Relaxed structures: amorphous Ta0.6Zn0.4O1.9 on GaN

The learned potential PET-MAD made the insulator by melting and quenching. DFT then relaxed each cell, the stacks only partly.

A periodic stack with two interfaces, and hydrogen caps where the channel is cut (Ga120H18N120O85Ta24Zn16), relaxed in r2SCAN:
383
Lattice="9.5674 5.5237 0 -9.5674 5.5237 0 0 0 47.9377" pbc="T T T"
Ga -4.79 2.768 0.04
Ga -1.572 2.805 0.01
Ga 1.6 2.778 0.037
Ga 4.771 2.789 0
Ga -3.158 5.539 0.025
Ga 6.406 5.525 0.035
Ga 0.007 5.559 0.035
Ga -1.573 8.319 0.004
Ga 1.608 8.296 0.032
Ga 0.001 0.039 0.052
N -3.164 1.859 0.613
N -7.967 4.624 0.628
N -4.779 4.63 0.612
N 1.605 4.627 0.632
N 4.786 4.631 0.633
N -3.183 7.4 0.602
N 0.004 1.873 0.672
N 3.194 1.865 0.668
N -1.568 4.624 0.683
N 7.995 4.617 0.681
N 0.003 7.393 0.663
N 3.184 7.377 0.687
Ga -3.183 1.844 2.584
Ga -0.001 1.848 2.606
Ga 3.19 1.844 2.601
Ga -7.971 4.605 2.587
Ga -4.785 4.609 2.58
Ga -1.588 4.604 2.609
Ga 1.597 4.608 2.587
Ga 4.781 4.607 2.586
Ga -3.188 7.372 2.577
Ga 0 7.37 2.6
Ga 3.186 7.363 2.609
Ga -1.591 10.126 2.609
N 0 0 3.237
N -4.784 2.762 3.237
N -1.595 2.762 3.237
N 1.595 2.762 3.237
N 4.784 2.762 3.237
N -6.378 5.524 3.237
N -3.189 5.524 3.237
N 0 5.524 3.237
N 3.189 5.524 3.237
N 6.378 5.524 3.237
N -1.595 8.286 3.237
N 1.595 8.286 3.237
Ga 0 0 5.194
Ga -4.784 2.762 5.194
Ga -1.595 2.762 5.194
Ga 1.595 2.762 5.194
Ga 4.784 2.762 5.194
Ga -6.378 5.524 5.194
Ga -3.189 5.524 5.194
Ga 0 5.524 5.194
Ga 3.189 5.524 5.194
Ga 6.378 5.524 5.194
Ga -1.595 8.286 5.194
Ga 1.595 8.286 5.194
N -3.189 1.841 5.835
N 0 1.841 5.835
N 3.189 1.841 5.835
N -7.973 4.603 5.835
N -4.784 4.603 5.835
N -1.595 4.603 5.835
N 1.595 4.603 5.835
N 4.784 4.603 5.835
N 7.973 4.603 5.835
N -3.189 7.365 5.835
N 0 7.365 5.835
N 3.189 7.365 5.835
Ga -3.189 1.841 7.792
Ga 0 1.841 7.792
Ga 3.189 1.841 7.792
Ga -7.973 4.603 7.792
Ga -4.784 4.603 7.792
Ga -1.595 4.603 7.792
Ga 1.595 4.603 7.792
Ga 4.784 4.603 7.792
Ga 7.973 4.603 7.792
Ga -3.189 7.365 7.792
Ga 0 7.365 7.792
Ga 3.189 7.365 7.792
N 0 0 8.432
N -4.784 2.762 8.432
N -1.595 2.762 8.432
N 1.595 2.762 8.432
N 4.784 2.762 8.432
N -6.378 5.524 8.432
N -3.189 5.524 8.432
N 0 5.524 8.432
N 3.189 5.524 8.432
N 6.378 5.524 8.432
N -1.595 8.286 8.432
N 1.595 8.286 8.432
Ga 0 0 10.389
Ga -4.784 2.762 10.389
Ga -1.595 2.762 10.389
Ga 1.595 2.762 10.389
Ga 4.784 2.762 10.389
Ga -6.378 5.524 10.389
Ga -3.189 5.524 10.389
Ga 0 5.524 10.389
Ga 3.189 5.524 10.389
Ga 6.378 5.524 10.389
Ga -1.595 8.286 10.389
Ga 1.595 8.286 10.389
N -3.189 1.841 11.029
N 0 1.841 11.029
N 3.189 1.841 11.029
N -7.973 4.603 11.029
N -4.784 4.603 11.029
N -1.595 4.603 11.029
N 1.595 4.603 11.029
N 4.784 4.603 11.029
N 7.973 4.603 11.029
N -3.189 7.365 11.029
N 0 7.365 11.029
N 3.189 7.365 11.029
H -3.189 1.841 12.049
H 0 1.841 12.049
H 3.189 1.841 12.049
H -7.973 4.603 12.049
H -1.595 4.603 12.049
H 4.784 4.603 12.049
H -3.189 7.365 12.049
H 0 7.365 12.049
H 3.189 7.365 12.049
H -3.189 1.841 16.009
H 0 1.841 16.009
H 3.189 1.841 16.009
H -7.973 4.603 16.009
H -1.595 4.603 16.009
H 4.784 4.603 16.009
H -3.189 7.365 16.009
H 0 7.365 16.009
H 3.189 7.365 16.009
N -3.189 1.841 17.029
N 0 1.841 17.029
N 3.189 1.841 17.029
N -7.973 4.603 17.029
N -4.784 4.603 17.029
N -1.595 4.603 17.029
N 1.595 4.603 17.029
N 4.784 4.603 17.029
N 7.973 4.603 17.029
N -3.189 7.365 17.029
N 0 7.365 17.029
N 3.189 7.365 17.029
Ga 0 0 17.669
Ga -4.784 2.762 17.669
Ga -1.595 2.762 17.669
Ga 1.595 2.762 17.669
Ga 4.784 2.762 17.669
Ga -6.378 5.524 17.669
Ga -3.189 5.524 17.669
Ga 0 5.524 17.669
Ga 3.189 5.524 17.669
Ga 6.378 5.524 17.669
Ga -1.595 8.286 17.669
Ga 1.595 8.286 17.669
N 0 0 19.626
N -4.784 2.762 19.626
N -1.595 2.762 19.626
N 1.595 2.762 19.626
N 4.784 2.762 19.626
N -6.378 5.524 19.626
N -3.189 5.524 19.626
N 0 5.524 19.626
N 3.189 5.524 19.626
N 6.378 5.524 19.626
N -1.595 8.286 19.626
N 1.595 8.286 19.626
Ga -3.189 1.841 20.266
Ga 0 1.841 20.266
Ga 3.189 1.841 20.266
Ga -7.973 4.603 20.266
Ga -4.784 4.603 20.266
Ga -1.595 4.603 20.266
Ga 1.595 4.603 20.266
Ga 4.784 4.603 20.266
Ga 7.973 4.603 20.266
Ga -3.189 7.365 20.266
Ga 0 7.365 20.266
Ga 3.189 7.365 20.266
N -3.189 1.841 22.223
N 0 1.841 22.223
N 3.189 1.841 22.223
N -7.973 4.603 22.223
N -4.784 4.603 22.223
N -1.595 4.603 22.223
N 1.595 4.603 22.223
N 4.784 4.603 22.223
N 7.973 4.603 22.223
N -3.189 7.365 22.223
N 0 7.365 22.223
N 3.189 7.365 22.223
Ga 0 0 22.863
Ga -4.784 2.762 22.863
Ga -1.595 2.762 22.863
Ga 1.595 2.762 22.863
Ga 4.784 2.762 22.863
Ga -6.378 5.524 22.863
Ga -3.189 5.524 22.863
Ga 0 5.524 22.863
Ga 3.189 5.524 22.863
Ga 6.378 5.524 22.863
Ga -1.595 8.286 22.863
Ga 1.595 8.286 22.863
N 0 0 24.82
N -4.784 2.762 24.82
N -1.595 2.762 24.82
N 1.595 2.762 24.82
N 4.784 2.762 24.82
N -6.378 5.524 24.82
N -3.189 5.524 24.82
N 0 5.524 24.82
N 3.189 5.524 24.82
N 6.378 5.524 24.82
N -1.595 8.286 24.82
N 1.595 8.286 24.82
Ga -1.591 4.608 25.442
Ga 0.004 1.833 25.461
Ga 3.183 1.842 25.472
Ga -7.977 4.606 25.478
Ga -4.788 4.593 25.451
Ga 1.596 4.607 25.471
Ga 4.777 4.596 25.455
Ga -3.184 7.363 25.464
Ga 0 7.365 25.473
Ga 3.184 7.369 25.477
Ga 6.377 7.357 25.468
Ga -1.596 10.124 25.454
N 0 1.816 27.409
N 3.158 1.83 27.431
N -4.801 4.548 27.382
N -7.991 4.613 27.425
N -1.586 4.601 27.371
N 1.596 4.615 27.413
N 4.751 4.551 27.384
N -3.183 7.324 27.421
N 6.382 7.319 27.434
N -0.001 7.362 27.426
N 3.17 7.37 27.442
N -1.612 10.094 27.375
Ga -1.575 2.755 27.962
Ga 6.362 5.444 28.029
Ga -6.384 5.496 28.039
Ga -3.201 5.467 27.992
Ga -4.8 8.238 28.024
Ga -1.595 8.27 28.047
Ga 1.571 2.771 28.058
Ga -0.004 5.528 28.052
Ga 3.191 5.511 28.056
Ga 9.525 5.507 28.074
Ga 4.777 8.245 28.055
Ga 1.58 8.301 28.078
O -1.522 3.043 29.81
O -3.378 5.091 29.805
O 6.109 5.062 29.812
O -6.112 5.542 29.838
O 1.319 3.018 29.855
O 9.255 5.354 29.878
O -0.03 5.464 29.891
O 3.425 5.708 29.863
O -4.585 7.913 29.861
O 5.05 7.992 29.935
O -1.588 8.418 29.92
O 1.344 8.546 29.892
Ta -3.061 3.496 30.873
Ta 0.009 9.269 30.948
Ta 0.201 3.981 30.993
Ta 4.738 6.188 31.082
Ta -4.959 6.269 31.109
Ta -3.274 8.935 31.07
O 6.664 7.107 31.698
O -3.358 7.256 31.939
O -1.682 4.276 32.015
O 5.037 4.477 32.001
O -1.85 9.902 31.951
O 0.01 2.211 32.088
O -4.226 4.633 32.153
O -6.18 7.013 32.175
O 0.5 10.601 32.247
Ta -1.08 0.695 32.312
O 1.455 4.435 32.319
O 3.664 6.743 32.449
O 0.024 7.896 32.434
Zn 1.907 2.457 32.846
Zn 2.225 5.918 33.307
Ta -2.826 5.004 33.665
O -1.268 5.921 34.058
O 8.172 6.243 34.086
Ta -0.326 7.599 34.228
O -2.706 3.504 34.598
O 1.942 2.313 34.698
O -3.88 6.208 34.7
O -2.069 8.353 34.705
O 1.138 6.44 34.766
O 0.54 9.17 34.987
Zn 7.201 4.951 35.169
Zn -1.358 2.398 35.624
O 5.551 4.115 35.836
Ta -3.664 7.744 35.857
O -0.227 3.87 36.065
Ta 2.267 1.598 36.325
O 2.543 4.85 36.3
O -7.054 5.225 36.316
O 0.301 0.903 36.439
O 7.025 6.633 36.394
O -5.439 7.562 36.52
Ta 0.782 5.272 36.611
Ta 0.717 10.128 36.573
O -0.251 6.972 36.886
O -1.324 9.905 36.877
Zn 4.173 4.606 37.191
O -2.733 7.409 37.399
O 1.804 2.334 38.023
Ta 7.063 5.733 38.032
Ta -1.059 8.178 38.232
O 0.638 9.16 38.218
O 5.261 5.889 38.346
O 0.886 4.921 38.507
O 3.705 3.964 39.004
O -5.953 5.15 38.971
O -1.643 1.41 39.113
O -2.347 9.498 39.083
O -3.317 3.526 39.39
Ta 1.872 3.347 39.615
Ta -5.161 3.742 39.827
O -0.855 7.172 39.78
O 3.449 7.703 39.846
Zn 3.785 5.855 39.922
Zn 5.497 3.561 40.012
O 0.137 2.835 40.325
Zn 0.252 5.645 40.31
Ta -1.784 2.876 40.427
Zn -5.661 6.428 40.451
O -3.962 7.278 40.558
Zn -2.519 6.241 40.681
O -1.458 4.763 40.946
O 1.984 4.982 40.872
O 2.764 2.339 40.974
O 4.855 4.901 41.328
O -5.116 4.563 41.485
O -2.565 1.903 41.743
Zn 3.282 3.99 42.099
Zn 5.982 5.971 42.47
Zn -4.812 4.611 43.358
O 6.589 4.351 43.712
O -3.012 4.109 43.771
O -5.14 6.488 43.765
O 4.607 6.401 43.878
O -1.241 0.857 44.015
O 3.137 3.625 43.989
O -1.206 6.391 43.976
O 3.204 9.091 44.006
O 1.57 1.136 44.109
O -0.045 3.701 44.086
O 1.646 6.656 44.098
O 0.008 9.231 44.124
Ta 0.016 1.966 44.891
Zn -7.784 4.656 44.871
Ta -1.732 4.7 44.866
Ta 7.939 4.682 44.9
Ta -6.226 7.352 44.883
Ta 0.085 7.422 44.879
Ta 3.428 7.425 44.88
Zn 4.818 4.629 45.021
Zn 1.67 4.666 45.005
O -0.151 0.24 46.148
O 1.54 2.756 46.117
O 4.542 2.806 46.097
O -1.343 2.982 46.097
O 3.171 5.615 46.066
O 0.036 5.737 46.114
O -6.548 5.788 46.104
O 1.636 8.226 46.111
O -1.291 8.476 46.095
O 6.529 5.194 46.16
O -2.837 5.415 46.178
O 4.579 8.07 46.192
Ga -6.381 5.562 47.93
Ga 3.193 5.56 47.929

A periodic stack with two interfaces, and hydrogen caps where the channel is cut (Ga120H18N120O85Ta24Zn16), relaxed in r2SCAN:
383
Lattice="9.5674 5.5237 0 -9.5674 5.5237 0 0 0 47.0865" pbc="T T T"
Ga 6.432 5.546 0.014
Ga -1.542 8.284 0.029
Ga 1.619 8.268 0.036
Ga -1.575 2.776 0.066
Ga -3.205 5.497 0.136
Ga 3.216 5.489 0.073
N 0.032 1.82 0.584
N 3.221 1.86 0.628
N -4.825 4.564 0.613
N 1.583 4.583 0.643
N 4.852 4.601 0.641
N 0.028 7.339 0.646
N -3.154 7.37 0.62
N 3.23 7.359 0.582
N -1.56 10.123 0.646
N -3.177 1.86 0.664
N -1.584 4.6 0.705
N 1.605 10.109 0.652
Ga -3.194 1.846 2.596
Ga 0.008 1.837 2.574
Ga 3.195 1.847 2.576
Ga -7.973 4.604 2.592
Ga -4.8 4.589 2.58
Ga -1.588 4.603 2.625
Ga 1.587 4.597 2.592
Ga 4.799 4.598 2.587
Ga 7.978 4.607 2.595
Ga -3.188 7.375 2.589
Ga 0.003 7.359 2.597
Ga 3.201 7.37 2.572
N 0 0 3.237
N -4.784 2.762 3.237
N -1.595 2.762 3.237
N 1.595 2.762 3.237
N 4.784 2.762 3.237
N -6.378 5.524 3.237
N -3.189 5.524 3.237
N 0 5.524 3.237
N 3.189 5.524 3.237
N 6.378 5.524 3.237
N -1.595 8.286 3.237
N 1.595 8.286 3.237
Ga 0 0 5.194
Ga -4.784 2.762 5.194
Ga -1.595 2.762 5.194
Ga 1.595 2.762 5.194
Ga 4.784 2.762 5.194
Ga -6.378 5.524 5.194
Ga -3.189 5.524 5.194
Ga 0 5.524 5.194
Ga 3.189 5.524 5.194
Ga 6.378 5.524 5.194
Ga -1.595 8.286 5.194
Ga 1.595 8.286 5.194
N -3.189 1.841 5.835
N 0 1.841 5.835
N 3.189 1.841 5.835
N -7.973 4.603 5.835
N -4.784 4.603 5.835
N -1.595 4.603 5.835
N 1.595 4.603 5.835
N 4.784 4.603 5.835
N 7.973 4.603 5.835
N -3.189 7.365 5.835
N 0 7.365 5.835
N 3.189 7.365 5.835
Ga -3.189 1.841 7.792
Ga 0 1.841 7.792
Ga 3.189 1.841 7.792
Ga -7.973 4.603 7.792
Ga -4.784 4.603 7.792
Ga -1.595 4.603 7.792
Ga 1.595 4.603 7.792
Ga 4.784 4.603 7.792
Ga 7.973 4.603 7.792
Ga -3.189 7.365 7.792
Ga 0 7.365 7.792
Ga 3.189 7.365 7.792
N 0 0 8.432
N -4.784 2.762 8.432
N -1.595 2.762 8.432
N 1.595 2.762 8.432
N 4.784 2.762 8.432
N -6.378 5.524 8.432
N -3.189 5.524 8.432
N 0 5.524 8.432
N 3.189 5.524 8.432
N 6.378 5.524 8.432
N -1.595 8.286 8.432
N 1.595 8.286 8.432
Ga 0 0 10.389
Ga -4.784 2.762 10.389
Ga -1.595 2.762 10.389
Ga 1.595 2.762 10.389
Ga 4.784 2.762 10.389
Ga -6.378 5.524 10.389
Ga -3.189 5.524 10.389
Ga 0 5.524 10.389
Ga 3.189 5.524 10.389
Ga 6.378 5.524 10.389
Ga -1.595 8.286 10.389
Ga 1.595 8.286 10.389
N -3.189 1.841 11.029
N 0 1.841 11.029
N 3.189 1.841 11.029
N -7.973 4.603 11.029
N -4.784 4.603 11.029
N -1.595 4.603 11.029
N 1.595 4.603 11.029
N 4.784 4.603 11.029
N 7.973 4.603 11.029
N -3.189 7.365 11.029
N 0 7.365 11.029
N 3.189 7.365 11.029
H -3.189 1.841 12.049
H 0 1.841 12.049
H 3.189 1.841 12.049
H -7.973 4.603 12.049
H -1.595 4.603 12.049
H 4.784 4.603 12.049
H -3.189 7.365 12.049
H 0 7.365 12.049
H 3.189 7.365 12.049
H -3.189 1.841 16.009
H 0 1.841 16.009
H 3.189 1.841 16.009
H -7.973 4.603 16.009
H -1.595 4.603 16.009
H 4.784 4.603 16.009
H -3.189 7.365 16.009
H 0 7.365 16.009
H 3.189 7.365 16.009
N -3.189 1.841 17.029
N 0 1.841 17.029
N 3.189 1.841 17.029
N -7.973 4.603 17.029
N -4.784 4.603 17.029
N -1.595 4.603 17.029
N 1.595 4.603 17.029
N 4.784 4.603 17.029
N 7.973 4.603 17.029
N -3.189 7.365 17.029
N 0 7.365 17.029
N 3.189 7.365 17.029
Ga 0 0 17.669
Ga -4.784 2.762 17.669
Ga -1.595 2.762 17.669
Ga 1.595 2.762 17.669
Ga 4.784 2.762 17.669
Ga -6.378 5.524 17.669
Ga -3.189 5.524 17.669
Ga 0 5.524 17.669
Ga 3.189 5.524 17.669
Ga 6.378 5.524 17.669
Ga -1.595 8.286 17.669
Ga 1.595 8.286 17.669
N 0 0 19.626
N -4.784 2.762 19.626
N -1.595 2.762 19.626
N 1.595 2.762 19.626
N 4.784 2.762 19.626
N -6.378 5.524 19.626
N -3.189 5.524 19.626
N 0 5.524 19.626
N 3.189 5.524 19.626
N 6.378 5.524 19.626
N -1.595 8.286 19.626
N 1.595 8.286 19.626
Ga -3.189 1.841 20.266
Ga 0 1.841 20.266
Ga 3.189 1.841 20.266
Ga -7.973 4.603 20.266
Ga -4.784 4.603 20.266
Ga -1.595 4.603 20.266
Ga 1.595 4.603 20.266
Ga 4.784 4.603 20.266
Ga 7.973 4.603 20.266
Ga -3.189 7.365 20.266
Ga 0 7.365 20.266
Ga 3.189 7.365 20.266
N -3.189 1.841 22.223
N 0 1.841 22.223
N 3.189 1.841 22.223
N -7.973 4.603 22.223
N -4.784 4.603 22.223
N -1.595 4.603 22.223
N 1.595 4.603 22.223
N 4.784 4.603 22.223
N 7.973 4.603 22.223
N -3.189 7.365 22.223
N 0 7.365 22.223
N 3.189 7.365 22.223
Ga 0 0 22.863
Ga -4.784 2.762 22.863
Ga -1.595 2.762 22.863
Ga 1.595 2.762 22.863
Ga 4.784 2.762 22.863
Ga -6.378 5.524 22.863
Ga -3.189 5.524 22.863
Ga 0 5.524 22.863
Ga 3.189 5.524 22.863
Ga 6.378 5.524 22.863
Ga -1.595 8.286 22.863
Ga 1.595 8.286 22.863
N 0 0 24.82
N -4.784 2.762 24.82
N -1.595 2.762 24.82
N 1.595 2.762 24.82
N 4.784 2.762 24.82
N -6.378 5.524 24.82
N -3.189 5.524 24.82
N 0 5.524 24.82
N 3.189 5.524 24.82
N 6.378 5.524 24.82
N -1.595 8.286 24.82
N 1.595 8.286 24.82
Ga -4.787 4.606 25.445
Ga -3.19 1.844 25.468
Ga -0.002 1.842 25.505
Ga 3.185 1.845 25.478
Ga -1.597 4.598 25.482
Ga 1.587 4.596 25.464
Ga 4.787 4.606 25.459
Ga 7.97 4.605 25.489
Ga -3.182 7.364 25.472
Ga 0.001 7.371 25.459
Ga 3.184 7.374 25.461
Ga 1.583 10.127 25.492
N 3.191 1.855 27.431
N -4.804 4.618 27.366
N 1.571 4.606 27.404
N 4.768 4.611 27.414
N -3.172 7.365 27.435
N -0.004 7.387 27.382
N 3.174 7.386 27.413
N 6.348 7.38 27.41
N -0.023 1.849 27.463
N -1.609 4.598 27.45
N 7.924 4.608 27.453
N 1.551 10.136 27.456
Ga -4.813 2.798 28.009
Ga 4.789 2.766 28.012
Ga -6.401 5.531 28.022
Ga -3.212 5.518 28.048
Ga -0.007 5.541 28.02
Ga 3.158 5.533 27.969
Ga -1.619 2.759 28.1
Ga 9.513 5.528 28.138
Ga 6.335 5.551 28.072
Ga -1.579 8.286 28.069
Ga 1.585 8.29 28.097
Ga 1.589 2.784 28.151
O -6.288 5.34 29.848
O 3.119 5.548 29.806
O -0.089 5.85 29.822
O -1.971 2.643 29.938
O 1.666 2.794 29.94
O -4.773 2.921 29.893
O -3.504 5.412 29.863
O 6.278 5.731 29.945
O 1.486 8.099 29.928
O -4.472 8.394 29.854
O -1.337 8.36 29.947
O 9.316 5.565 29.975
Zn 0.87 1.364 30.733
Zn 7.841 4.633 30.839
Ta -4.874 4.803 30.948
Ta 0.053 7.343 30.891
Ta -3.348 1.942 30.95
Ta 3.059 5.573 31.596
Ta -4.475 8.275 31.647
O -3.779 3.539 32.116
O -4.717 6.482 32.068
O 4.494 6.596 32.051
O 3.618 3.828 32.158
O 1.396 6.259 32.227
O -1.245 6.479 32.203
O -6.422 4.293 32.313
O -2.852 8.992 32.286
O 0.274 9.071 32.334
O 7.175 6.527 32.364
O 1.206 0.908 32.61
O 0.543 3.676 33.162
Ta 1.592 10.06 33.189
Ta -0.471 5.366 33.585
Zn -2.02 7.894 33.728
Ta 1.377 2.266 34.122
Zn -3.79 3.829 34.07
O -2.017 4.642 34.137
Ta 6.479 6.141 34.143
O -0.434 7.115 34.486
O 5.346 4.765 34.55
O 2.925 2.956 34.739
O 2.025 8.977 34.802
O -7.777 5.848 34.861
O 8.036 5.777 35.02
O -3.408 7.39 35.046
O 5.78 7.631 34.952
O -5.01 4.88 35.27
O 0.51 5.075 35.403
Zn 1.172 7.257 35.533
Zn 3.796 4.427 35.578
O 0.307 2.408 35.662
O 3.02 6.275 35.793
Ta -6.837 4.738 36.2
Ta -4.03 6.273 36.328
Zn -0.941 1.086 36.634
Ta 0.169 4.055 36.923
O -2.679 5.098 36.989
O 0.436 8.296 37.047
O -5.907 6.282 37.059
O 3.485 8.755 37.172
Ta 3.897 6.929 37.322
O -1.13 2.814 37.595
O 1.837 3.842 37.653
O 4.483 4.786 37.739
O -8.068 5.108 37.736
O 8.21 5.134 37.838
O -3.626 7.14 38.046
O 5.719 7.137 37.955
O -0.392 5.584 38.059
Zn -2.913 3.254 38.16
Ta -0.101 9.319 38.427
Zn 6.366 5.322 38.463
O 2.732 6.436 38.645
Ta -2.133 6.188 38.769
Zn -6.917 6.262 38.832
O -1.405 8.058 39.052
Ta 3.076 4.308 39.181
Zn 0.784 6.477 39.478
O 3.097 2.454 39.618
O -2.967 4.617 39.551
O 1.137 8.409 39.751
O 1.652 4.937 40.257
O 6.977 5.196 40.357
O -1.168 2.347 40.535
O 4.296 4.902 40.584
O -6.601 5.276 40.628
O -1.185 6.039 40.592
O 0.128 10.584 40.562
Zn -1.828 4.122 41.094
Zn -5.779 7.041 41.246
O -4.042 7.946 41.179
Ta 1.853 9.365 41.287
Ta -1.13 0.77 41.394
Ta 5.871 4.174 41.616
Zn 2.752 6.047 41.645
O 2.955 7.934 41.614
Zn -1.333 7.528 41.782
O 0.378 8.251 42.512
O 6.789 6.463 42.587
O -2.08 9.229 42.654
O 0.001 1.199 42.897
O 2.235 4.757 42.915
O 2.943 1.923 42.98
O -2.277 3.662 42.98
O -7.906 4.713 43.105
O 4.836 4.365 43.18
O -2.167 6.566 43.312
Ta -7.891 6.474 44.031
Ta 3.213 3.812 44.102
Zn -3.057 8.218 44.187
Ta 0.201 9.095 44.22
Ta -2.904 1.876 44.267
Ta -1.86 5.022 44.296
O 1.722 2.667 45.146
O 5.109 8.017 45.09
O -4.702 8.3 45.178
O -1.342 8.488 45.246
O 0.191 10.864 45.17
O -1.644 2.93 45.293
O -0.301 5.398 45.264
O -6.717 5.722 45.279
O 6.808 5.87 45.308
O 1.424 8.269 45.261
O 3.187 5.109 45.403
O -3.279 5.298 45.406
Ga -4.741 2.738 46.96
Ga 1.627 2.761 47.044
Ga -4.747 8.286 47.019
Ga -6.389 5.536 47.064
Ga -0.001 5.503 47.08
Ga 0.024 11.015 47.058
